Relaxed point defects in BiZrO4 (P-1)

Each is one defect in a periodic cell, named by the atoms that it adds and removes. Nearby atoms may have rearranged, and its site needn't be the most stable one. Unless it was free, the lattice is the bulk crystal's, which may come from another functional.

O in place of one Zr atom (Bi12O49Zr11, charge -4), loosely relaxed in r2SCAN:
72
Lattice="-5.3689 0.985 -7.7938 5.8971 -7.8208 -0.061 -4.8389 -8.4836 7.3844" pbc="T T T"
Bi -3.957 -0.154 -6.756
O -2.952 -2.339 -6.43
O 0.403 -6.201 -6.235
O -0.264 -3.866 -5.356
Zr -6.577 -1.953 -5.335
O -1.73 -7.891 -5.103
Zr -1.166 -5.869 -4.832
O -4.97 -0.918 -4.654
O -2.788 -4.51 -4.618
O -1.759 -10.216 -3.722
O -5.397 -5.693 -3.449
O -1.828 -1.93 -3.359
O 0.149 -5.72 -3.281
Zr -3.068 -8.583 -3.234
Zr -3.635 -0.795 -3.091
O -2.488 -6.542 -3.036
O 2.884 -6.605 -2.907
O -4.269 -2.834 -2.775
O -4.072 -10.523 -2.74
Zr -3.688 -4.722 -2.73
Zr 1.852 -4.551 -2.623
O 0.7 -2.985 -2.387
O -4.727 -8.196 -1.993
O 0.811 -8.247 -1.758
O -1.505 -12.313 -1.725
Bi -5.859 -10.021 -1.748
Bi -0.383 -10.289 -1.596
O -1.931 -4.324 -1.6
O -1.973 -8.724 -1.454
Bi -1.033 -2.467 -1.469
Bi -0.777 -6.596 -1.352
Bi -6.372 -6.55 -1.302
O 3.341 -8.921 -1.123
O -4.073 -12.689 -0.994
O -7.241 -8.706 -0.997
O -4.541 -5.02 -0.829
O 0.969 -5.219 -0.743
O -5.085 -10.221 0.154
O 0.17 -10.17 0.514
O -0.439 -2.486 0.531
O -7.651 -6.387 0.632
O -2.196 -6.417 0.661
Bi -3.398 -8.798 0.772
Bi -3.342 -12.853 0.934
Bi 1.921 -8.946 0.941
O 3.188 -6.582 0.944
O -2.366 -11.008 1.019
Bi -3.849 -5.207 1.135
O -4.983 -7.01 1.224
Bi 1.619 -5.222 1.229
O -2.943 -3.337 1.245
O 0.511 -7.083 1.308
O 0.278 -12.485 2.122
Zr -5.958 -10.462 2.102
O -0.219 -4.752 2.23
O -1.618 -8.695 2.339
O -7.195 -8.581 2.326
Zr -0.738 -10.626 2.355
O -4.41 -9.432 2.52
Zr -0.662 -14.476 2.634
Zr -1.074 -6.797 2.61
O -2.314 -13.178 2.805
O 0.975 -9.619 2.945
O -2.852 -5.783 3.03
O -1.477 -11.183 4.198
O 0.55 -14.282 4.256
Zr 2.301 -13.253 4.864
O -3.732 -8.744 4.929
O -2.948 -7.588 5.205
O -4.617 -8.966 6.112
Bi -0.426 -15.02 6.249
O -1.424 -12.917 6.175

O in place of one Zr atom (Bi12O49Zr11, charge -6), loosely relaxed in r2SCAN:
72
Lattice="-5.3689 0.985 -7.7938 5.8971 -7.8208 -0.061 -4.8389 -8.4836 7.3844" pbc="T T T"
Bi -3.873 -0.184 -6.731
O -2.768 -2.119 -6.465
O 0.416 -6.195 -6.278
Zr -6.611 -1.967 -5.336
O -1.764 -7.915 -5.082
Zr -1.183 -5.862 -4.892
O -4.963 -0.949 -4.649
O -2.547 -4.337 -4.501
O -1.843 -10.266 -3.738
O -5.34 -5.704 -3.468
O 0.149 -5.772 -3.349
O -1.785 -1.831 -3.313
Zr -3.083 -8.593 -3.238
O -2.53 -6.548 -3.076
Zr -3.617 -0.776 -3.098
O -4.117 -10.525 -2.763
O 2.895 -6.6 -2.849
Zr -3.62 -4.71 -2.776
O -4.21 -2.812 -2.766
Zr 1.835 -4.587 -2.64
O 0.686 -3.001 -2.4
O -4.721 -8.207 -1.971
O 0.813 -8.261 -1.758
O -1.512 -12.302 -1.729
Bi -5.869 -10.039 -1.713
Bi -0.362 -10.302 -1.609
O -1.914 -4.324 -1.551
O -1.969 -8.769 -1.493
Bi -0.732 -6.605 -1.389
Bi -1.022 -2.46 -1.444
Bi -6.329 -6.532 -1.335
O 3.35 -8.916 -1.07
O -7.234 -8.659 -1.051
O -4.072 -12.669 -1.007
O 1.021 -5.371 -0.928
O -4.524 -4.997 -0.852
O -5.034 -10.236 0.161
O 0.126 -10.153 0.503
O -0.347 -2.581 0.534
O -7.589 -6.37 0.601
O -2.208 -6.429 0.648
Bi -3.407 -8.796 0.809
Bi -3.298 -12.878 0.9
O -2.36 -11.022 1.033
Bi 1.867 -8.868 0.953
O 3.159 -6.679 1.007
Bi -3.838 -5.203 1.117
O 0.373 -7.166 1.245
O -4.998 -6.998 1.179
Bi 1.572 -5.107 1.176
O -2.954 -3.329 1.229
O -5.009 -12.35 2.009
O 0.298 -12.467 2.119
Zr -5.98 -10.542 2.128
Zr -0.754 -10.613 2.37
O -1.691 -8.737 2.415
O -7.225 -8.517 2.404
O -0.484 -4.78 2.385
O -4.476 -9.383 2.511
Zr -1.075 -6.8 2.595
Zr -0.627 -14.461 2.651
O -2.297 -13.23 2.787
O 0.94 -9.597 2.951
O -2.96 -5.898 3.02
O -1.473 -11.215 4.208
O 0.525 -14.261 4.294
Zr 2.295 -13.234 4.843
O -3.76 -8.71 4.924
O -2.968 -7.569 5.234
O -4.639 -8.957 6.112
O -1.456 -12.91 6.221
Bi -0.455 -15.02 6.324

O in place of one Zr atom (Bi12O49Zr11, charge +3, atomic moments summing to 0.9 μB), loosely relaxed in r2SCAN:
72
Lattice="-5.3689 0.985 -7.7938 5.8971 -7.8208 -0.061 -4.8389 -8.4836 7.3844" pbc="T T T"
Bi -4.067 -0.176 -6.781
O -2.999 -2.437 -6.522
O 0.534 -6.226 -6.084
O -1.856 -7.865 -5.403
Zr -6.564 -2.234 -5.362
Zr -1.466 -2.225 -5.285
Zr -1.07 -5.879 -4.853
O -2.65 -4.4 -4.722
O -5.018 -1.034 -4.723
O -1.587 -9.837 -3.545
O -5.259 -5.781 -3.477
O 0.177 -5.698 -3.264
O -2.096 -2.002 -3.256
Zr 2.09 -8.609 -3.175
Zr -3.169 -8.507 -3.233
O -2.445 -6.566 -3.129
Zr -3.682 -4.675 -2.775
O -4.061 -10.516 -2.659
O 2.944 -6.722 -2.706
O -4.667 -2.87 -2.682
Zr 1.777 -4.398 -2.607
O 0.595 -2.867 -2.332
O 0.472 -8.294 -1.918
O -4.707 -8.184 -1.837
O -1.451 -12.026 -1.737
Bi -0.514 -10.156 -1.633
Bi -5.851 -10.015 -1.593
O -1.978 -4.305 -1.59
Bi -0.841 -6.436 -1.377
Bi -1.161 -2.39 -1.355
Bi -6.29 -6.582 -1.315
O -2.117 -8.838 -1.217
O -0.375 -0.397 -1.084
O -3.984 -12.905 -1.038
O -7.268 -8.651 -1.025
O 2.895 -9.079 -0.9
O -4.459 -5.196 -0.898
O 0.991 -5.254 -0.802
O 0.262 -10.272 0.343
O -5.186 -10.157 0.427
O -0.443 -2.635 0.575
Bi -3.246 -8.781 0.709
O 3.42 -6.557 0.687
O -7.587 -6.383 0.654
O -2.257 -6.592 0.78
Bi -3.28 -12.892 0.974
Bi 1.949 -9.167 0.998
O -2.373 -11.028 1.064
Bi 1.686 -5.383 1.118
Bi -3.85 -5.246 1.102
O -5.004 -7.037 1.203
O -2.972 -3.326 1.208
O 0.793 -7.333 1.349
O -5.028 -12.334 2.064
O -0.131 -4.982 2.122
O 0.349 -12.526 2.162
O -1.466 -8.808 2.194
O -7.216 -8.664 2.358
Zr -0.807 -10.792 2.455
Zr -6.542 -6.719 2.619
Zr -1.065 -6.897 2.682
O -2.221 -13.172 2.879
O 1.012 -9.775 2.891
O -2.598 -5.311 3.02
O -4.119 -8.762 3.226
O 0.586 -14.299 4.299
O -1.484 -11.112 4.313
O -3.361 -8.76 4.287
O -2.591 -7.541 4.407
Zr 2.291 -13.195 4.781
Bi -0.395 -14.926 6.168
O -1.349 -12.963 6.158

O in place of one Zr atom (Bi12O49Zr11, charge +1, atomic moments summing to 0.9 μB), loosely relaxed in r2SCAN:
72
Lattice="-5.3689 0.985 -7.7938 5.8971 -7.8208 -0.061 -4.8389 -8.4836 7.3844" pbc="T T T"
Bi -3.922 -0.167 -6.721
O -2.846 -2.363 -6.464
O 0.429 -6.211 -6.227
Zr -6.571 -1.956 -5.355
O -1.813 -7.88 -5.184
Zr -1.157 -5.884 -4.861
O -4.946 -0.968 -4.675
O -2.815 -4.558 -4.617
O -1.56 -9.9 -3.475
O -5.362 -5.73 -3.452
O -2.016 -2.126 -3.384
Zr -3.169 -8.502 -3.321
O 0.121 -5.677 -3.262
Zr -3.655 -0.783 -3.1
O -2.485 -6.585 -2.989
O -4.052 -10.494 -2.833
O 2.827 -6.619 -2.85
Zr -3.712 -4.707 -2.742
Zr 1.825 -4.488 -2.63
O -4.58 -2.855 -2.585
O 0.639 -2.901 -2.45
O -4.736 -8.151 -1.996
O 0.577 -8.333 -1.805
O -1.394 -12.064 -1.738
Bi -5.822 -9.998 -1.746
Bi -0.485 -10.196 -1.582
O -1.988 -4.364 -1.513
Bi -1.09 -2.514 -1.458
Bi -0.79 -6.463 -1.334
O 3.357 -8.89 -1.171
Bi -6.253 -6.581 -1.238
O -3.976 -12.713 -1.022
O -2.215 -8.899 -1.047
O -7.179 -8.678 -0.955
O -4.479 -5.163 -0.839
O 0.949 -5.123 -0.749
O -4.923 -10.083 0.152
O 0.187 -10.316 0.366
O -0.452 -2.42 0.521
O -2.34 -6.712 0.691
O -7.615 -6.395 0.657
Bi -3.308 -8.802 0.831
Bi -3.324 -12.873 0.943
Bi 1.93 -8.936 0.891
O 3.181 -6.578 0.879
O -2.417 -10.975 1.068
O -4.957 -7.109 1.126
Bi -3.829 -5.254 1.135
Bi 1.623 -5.221 1.227
O 0.518 -7.083 1.312
O -2.959 -3.374 1.3
O -5.11 -12.343 1.981
O 0.289 -12.557 2.095
Zr -5.971 -10.491 2.143
O -1.643 -8.75 2.193
O -0.259 -4.779 2.174
Zr -0.755 -10.75 2.357
O -7.205 -8.613 2.401
O -4.379 -9.378 2.518
Zr -0.662 -14.503 2.646
Zr -1.035 -6.815 2.644
O -2.265 -13.144 2.823
O 0.91 -9.615 2.889
O -2.747 -5.626 3.059
O 0.602 -14.306 4.229
O -1.494 -11.098 4.218
Zr 2.254 -13.231 4.873
O -3.577 -8.759 4.922
O -2.81 -7.622 5.007
O -4.451 -8.856 5.986
O -1.364 -12.911 6.129
Bi -0.455 -14.969 6.276

O in place of one Zr atom (Bi12O49Zr11, charge -1, atomic moments summing to 0.9 μB), loosely relaxed in r2SCAN:
72
Lattice="-5.3689 0.985 -7.7938 5.8971 -7.8208 -0.061 -4.8389 -8.4836 7.3844" pbc="T T T"
Bi -3.896 -0.193 -6.667
O -3.021 -2.46 -6.467
O 0.483 -6.252 -6.216
Zr -6.65 -2.04 -5.362
Zr -1.394 -2.297 -5.285
O -1.774 -7.891 -5.19
Zr -1.103 -5.936 -4.854
O -4.947 -1.019 -4.676
O -2.672 -4.462 -4.649
O -1.497 -9.837 -3.481
O -5.171 -5.689 -3.471
O -2.138 -2.289 -3.351
Zr -3.132 -8.506 -3.251
O 0.156 -5.754 -3.256
Zr -3.654 -0.809 -3.095
O -2.461 -6.558 -3.032
O 2.884 -6.653 -2.817
Zr -3.638 -4.647 -2.741
O -3.987 -10.477 -2.609
Zr 1.869 -4.583 -2.586
O -4.573 -2.833 -2.529
O 0.649 -3.068 -2.322
O -4.742 -8.146 -1.912
O 0.66 -8.296 -1.777
Bi -5.839 -10.009 -1.669
O -1.375 -11.949 -1.631
Bi -0.464 -10.116 -1.569
Bi -6.361 -6.525 -1.504
O -1.94 -4.41 -1.471
Bi -1.099 -2.542 -1.433
Bi -0.817 -6.505 -1.315
O 3.357 -8.908 -1.163
O -2.057 -8.751 -1.208
O -7.328 -8.673 -1.144
O -3.833 -12.886 -1.027
O -4.463 -5.219 -0.874
O 1.005 -5.293 -0.727
O 0.155 -10.238 0.4
O -5.237 -10.116 0.368
O -0.419 -2.395 0.524
Bi -3.283 -8.727 0.748
O -7.548 -6.455 0.676
O -2.274 -6.518 0.815
Bi 1.94 -8.949 0.92
O 3.203 -6.616 0.892
Bi -3.233 -12.919 0.959
O -2.443 -11.007 1.127
Bi -3.878 -5.156 1.12
O -2.934 -3.268 1.089
Bi 1.548 -5.382 1.265
O 0.477 -7.166 1.476
O -4.857 -7.046 1.474
O 0.221 -12.483 2.048
O -5.034 -12.4 1.998
O -0.235 -4.784 2.244
O -1.631 -8.724 2.306
Zr -0.781 -10.657 2.397
O -7.155 -8.699 2.445
Zr -0.614 -14.513 2.643
Zr -1.237 -6.755 2.807
O -2.282 -13.222 2.857
O 1 -9.72 2.935
O -4.447 -9.58 2.955
O -2.734 -5.121 2.989
O -1.445 -11.194 4.247
O -3.988 -9.15 4.162
O 0.599 -14.188 4.258
O -2.384 -7.143 4.526
Zr 2.35 -13.279 4.85
O -4.963 -9.038 5.105
O -1.326 -12.965 6.197
Bi -0.411 -14.988 6.271

O in place of one Zr atom (Bi12O49Zr11, charge -3, atomic moments summing to 0.9 μB), loosely relaxed in r2SCAN:
72
Lattice="-5.3689 0.985 -7.7938 5.8971 -7.8208 -0.061 -4.8389 -8.4836 7.3844" pbc="T T T"
Bi -3.933 -0.177 -6.694
O -2.955 -2.328 -6.421
O 0.412 -6.192 -6.242
O -0.235 -3.865 -5.34
Zr -6.595 -1.947 -5.336
O -1.725 -7.879 -5.114
Zr -1.155 -5.862 -4.836
O -2.792 -4.518 -4.63
O -4.978 -0.934 -4.634
O -1.793 -10.214 -3.733
O -5.399 -5.7 -3.456
O -1.847 -1.976 -3.35
O 0.149 -5.718 -3.281
Zr -3.074 -8.564 -3.236
Zr -3.636 -0.807 -3.07
O -2.482 -6.54 -3.041
O 2.884 -6.602 -2.87
Zr -3.699 -4.73 -2.753
O -4.087 -10.492 -2.724
O -4.27 -2.836 -2.742
Zr 1.832 -4.546 -2.626
O 0.684 -2.963 -2.378
O -4.727 -8.176 -1.95
Bi -5.87 -10 -1.726
O 0.816 -8.271 -1.725
O -7.414 -4.539 -1.722
Bi -0.391 -10.288 -1.581
O -1.974 -4.366 -1.571
O -1.966 -8.718 -1.462
Bi -1.072 -2.528 -1.453
Bi -0.784 -6.608 -1.345
Bi -6.331 -6.524 -1.272
O 3.38 -8.916 -1.112
O -4.047 -12.704 -1.012
O -7.253 -8.691 -0.971
O -4.59 -5.043 -0.835
O 0.95 -5.18 -0.741
O -5.092 -10.232 0.168
O 0.164 -10.166 0.516
O -0.42 -2.478 0.523
O -7.622 -6.369 0.625
O -2.209 -6.431 0.655
Bi -3.401 -8.8 0.775
Bi -3.327 -12.856 0.927
Bi 1.912 -8.935 0.934
O 3.19 -6.534 0.903
O -2.37 -11.006 1.022
Bi -3.849 -5.208 1.131
O -5.003 -7.003 1.186
Bi 1.6 -5.206 1.227
O -2.944 -3.339 1.221
O 0.512 -7.079 1.303
O 0.295 -12.483 2.14
Zr -5.954 -10.48 2.12
O -0.232 -4.749 2.237
O -1.637 -8.705 2.345
Zr -0.738 -10.62 2.37
O -7.208 -8.58 2.358
O -4.447 -9.384 2.542
Zr -0.647 -14.471 2.642
Zr -1.077 -6.804 2.609
O -2.293 -13.179 2.812
O 0.967 -9.606 2.95
O -2.849 -5.784 3.028
O 0.583 -14.303 4.246
O -1.503 -11.138 4.225
Zr 2.277 -13.202 4.842
O -3.646 -8.817 4.918
O -2.904 -7.697 5.048
O -4.527 -8.932 5.991
O -1.395 -12.933 6.141
Bi -0.455 -14.976 6.271

O in place of one Zr atom (Bi12O49Zr11, charge -5, atomic moments summing to 0.9 μB), loosely relaxed in r2SCAN:
72
Lattice="-5.3689 0.985 -7.7938 5.8971 -7.8208 -0.061 -4.8389 -8.4836 7.3844" pbc="T T T"
Bi -3.908 -0.178 -6.742
O -2.884 -2.212 -6.432
O 0.401 -6.194 -6.262
Zr -6.6 -1.958 -5.339
O -1.749 -7.903 -5.1
Zr -1.174 -5.863 -4.86
O -4.984 -0.936 -4.629
O -2.628 -4.376 -4.549
O -1.815 -10.253 -3.745
O -5.354 -5.691 -3.475
O 0.152 -5.746 -3.319
O -1.817 -1.873 -3.324
Zr -3.079 -8.593 -3.244
O -2.515 -6.543 -3.069
Zr -3.634 -0.778 -3.089
O 2.88 -6.597 -2.853
O -4.099 -10.531 -2.751
Zr -3.645 -4.704 -2.76
O -4.234 -2.809 -2.752
Zr 1.846 -4.568 -2.633
O 0.693 -2.985 -2.416
O -4.719 -8.217 -1.98
O -1.503 -12.312 -1.746
Bi -5.862 -10.036 -1.725
O 0.816 -8.25 -1.727
Bi -0.373 -10.291 -1.601
O -1.924 -4.312 -1.573
O -1.965 -8.746 -1.492
Bi -0.767 -6.6 -1.371
Bi -1.015 -2.457 -1.45
Bi -6.356 -6.542 -1.328
O 3.373 -8.907 -1.073
O -4.063 -12.674 -1.004
O -7.238 -8.689 -1.015
O 0.968 -5.274 -0.847
O -4.537 -5.001 -0.848
O -5.081 -10.229 0.172
O 0.128 -10.147 0.504
O -0.361 -2.566 0.53
O -7.609 -6.375 0.602
O -2.195 -6.425 0.647
Bi -3.422 -8.808 0.801
Bi -3.312 -12.875 0.911
Bi 1.887 -8.892 0.939
O -2.374 -11.018 1.034
O 3.156 -6.637 0.987
Bi -3.837 -5.205 1.111
O -4.983 -7.008 1.2
Bi 1.587 -5.161 1.194
O -2.944 -3.333 1.226
O 0.437 -7.123 1.266
O -5.039 -12.355 2.017
O 0.298 -12.477 2.112
Zr -5.984 -10.542 2.137
O -0.342 -4.768 2.315
Zr -0.748 -10.623 2.366
O -1.669 -8.724 2.392
O -7.226 -8.544 2.381
O -4.481 -9.408 2.521
Zr -0.631 -14.475 2.637
Zr -1.075 -6.804 2.603
O -2.292 -13.213 2.792
O 0.948 -9.606 2.944
O -2.896 -5.841 3.014
O -1.481 -11.203 4.21
O 0.537 -14.279 4.273
Zr 2.299 -13.244 4.841
O -3.709 -8.751 4.944
O -2.958 -7.595 5.196
O -4.591 -8.944 6.097
O -1.44 -12.918 6.208
Bi -0.439 -15.019 6.292
